Relaxed structures: Hg0.6875Zn0.3125Te/Cd0.875Mg0.125Se0.375Te0.625 on CdTe(001)

Each layer is strained to the substrate's lattice, and an alloy is one quasirandom cell.

A superlattice of the two layers (Cd20Hg18Mg4Se11Te37Zn6), relaxed in r2SCAN:
96
Lattice="9.232 0 0 0 9.232 0 0 0 36.9595" pbc="T T T"
Hg 0.009 4.505 0.574
Zn 4.593 0.151 0.663
Hg 4.611 4.52 0.674
Hg 0.047 0.089 0.779
Te 6.799 0.077 2.195
Te 6.948 4.544 2.232
Te 2.459 0.062 2.269
Te 2.289 4.562 2.259
Hg 6.878 6.937 3.735
Hg 2.377 6.917 3.837
Hg 2.364 2.323 3.984
Hg 6.882 2.297 3.961
Te 9.211 6.933 5.372
Te 9.23 2.305 5.531
Te 4.663 6.797 5.524
Te 4.629 2.413 5.667
Zn 4.645 4.652 7.12
Hg 9.186 4.678 7.095
Hg 4.653 9.164 7.093
Hg 9.188 9.172 7.081
Te 2.416 4.737 8.586
Te 6.808 4.628 8.693
Te 2.301 9.115 8.661
Te 6.928 9.229 8.771
Hg 2.363 2.33 10.115
Zn 6.891 2.331 10.131
Zn 2.347 6.909 10.123
Zn 6.891 6.908 10.129
Te 0.001 6.884 11.453
Te 9.129 2.349 11.553
Te 4.621 7.023 11.574
Te 4.736 2.221 11.683
Zn 4.649 9.203 13.133
Hg 9.171 9.198 13.09
Hg 4.635 4.666 13.171
Hg 9.21 4.658 13.205
Te 2.403 9.216 14.57
Te 6.809 9.183 14.691
Te 2.315 4.631 14.778
Te 6.914 4.654 14.836
Hg 2.366 2.223 16.283
Hg 6.869 2.259 16.339
Hg 2.363 7.01 16.338
Hg 6.872 6.966 16.481
Te 0.022 2.264 17.884
Te 4.591 2.273 18.025
Te 0.04 6.971 17.984
Te 4.57 6.965 18.12
Cd 0.088 4.578 19.49
Cd 0.008 0.047 19.617
Mg 4.474 4.581 19.564
Mg 4.608 0.044 19.696
Se 2.342 0.056 20.979
Se 6.89 0.061 20.968
Se 2.324 4.563 20.986
Te 6.898 4.572 20.98
Cd 2.313 6.931 22.286
Cd 6.923 7.034 22.391
Cd 2.309 2.3 22.477
Cd 6.927 2.216 22.571
Se 0.033 2.267 23.928
Se 4.585 2.268 23.933
Te 0.036 6.961 23.937
Te 4.583 6.958 23.951
Cd 0.007 4.515 25.386
Cd 4.608 4.511 25.39
Cd 0.097 0.097 25.506
Cd 4.52 0.099 25.507
Se 2.309 0.03 27.017
Te 6.924 0.03 27.025
Te 2.308 4.591 27.021
Te 6.923 4.587 27.01
Cd 2.325 7.03 28.516
Cd 2.326 2.208 28.561
Cd 6.901 6.918 28.628
Cd 6.907 2.314 28.683
Te 0.04 2.293 30.213
Te 0.035 6.933 30.195
Te 4.574 6.952 30.246
Te 4.575 2.274 30.261
Cd 0.119 4.61 31.819
Mg 4.456 4.606 31.764
Cd 0.006 9.231 31.838
Mg 4.612 0.004 31.87
Se 2.359 0.02 33.177
Se 6.878 0.03 33.165
Te 6.865 4.578 33.215
Se 2.369 4.575 33.28
Cd 2.36 6.953 34.572
Cd 6.878 7.029 34.628
Cd 2.342 2.245 34.694
Cd 6.901 2.19 34.757
Se 0.025 2.245 36.074
Te 0.019 6.966 36.131
Se 4.601 2.168 36.191
Te 4.6 7.06 36.27
